Relaxed crystal structures

Ca3Zn2As2Se2 (R-3m), relaxed in r2SCAN+rVV10:
{"group": "R-3m", "cell": {"a": 4.148, "c": 41.376}, "sites": [["Ca", "3a", 0, 0, 0], ["Ca", "6c", 0, 0, 0.4161], ["Zn", "6c", 0, 0, 0.1886], ["As", "6c", 0, 0, 0.1262], ["Se", "6c", 0, 0, 0.2919]]}

Li8Zn2As2Se3 (R-3m), relaxed in r2SCAN+rVV10:
{"group": "R-3m", "cell": {"a": 4.184, "c": 52.007}, "sites": [["Se", "3a", 0, 0, 0], ["Se", "6c", 0, 0, 0.3997], ["As", "6c", 0, 0, 0.1991], ["Zn", "6c", 0, 0, 0.1492], ["Li", "6c", 0, 0, 0.0497], ["Li", "6c", 0, 0, 0.35], ["Li", "6c", 0, 0, 0.4492], ["Li", "6c", 0, 0, 0.2503]]}

Sr3Cd2As2Se2 (R-3m), relaxed in r2SCANh:
{"group": "R-3m", "cell": {"a": 4.456, "c": 44.016}, "sites": [["Sr", "3a", 0, 0, 0], ["Sr", "6c", 0, 0, 0.4152], ["Cd", "6c", 0, 0, 0.1889], ["As", "6c", 0, 0, 0.1245], ["Se", "6c", 0, 0, 0.2924]]}

Ca3CuAsSe2 (P63/mmc), relaxed in r2SCAN+rVV10:
{"group": "P6_3/mmc", "cell": {"a": 4.159, "c": 21.566}, "sites": [["Ca", "2a", 0, 0, 0], ["Ca", "4f", "1/3", "2/3", 0.6586], ["Se", "4f", "1/3", "2/3", 0.0793], ["As", "2b", 0, 0, 0.25], ["Cu", "2c", "1/3", "2/3", 0.25]]}

Sr3Cd2As2Se2 (R-3m), relaxed in r2SCAN+rVV10:
{"group": "R-3m", "cell": {"a": 4.439, "c": 87.505}, "sites": [["Sr", "3a", 0, 0, 0], ["Sr", "3b", 0, 0, 0.5], ["Sr", "6c", 0, 0, 0.2924], ["Sr", "6c", 0, 0, 0.4152], ["Cd", "6c", 0, 0, 0.1132], ["Cd", "6c", 0, 0, 0.1979], ["As", "6c", 0, 0, 0.2302], ["As", "6c", 0, 0, 0.1455], ["Se", "6c", 0, 0, 0.3538], ["Se", "6c", 0, 0, 0.0614]]}

Sr3Cd2As2Se2 (Pnnm), relaxed in r2SCAN+rVV10:
{"group": "Pnnm", "cell": {"a": 6.769, "b": 16.738, "c": 4.464}, "sites": [["Sr", "2c", 0, 0.5, 0], ["Sr", "4g", 0.2896, 0.3005, 0], ["Cd", "4g", 0.1547, 0.0946, 0], ["As", "4g", 0.7712, 0.3314, 0], ["Se", "4g", 0.7563, 0.0685, 0]]}
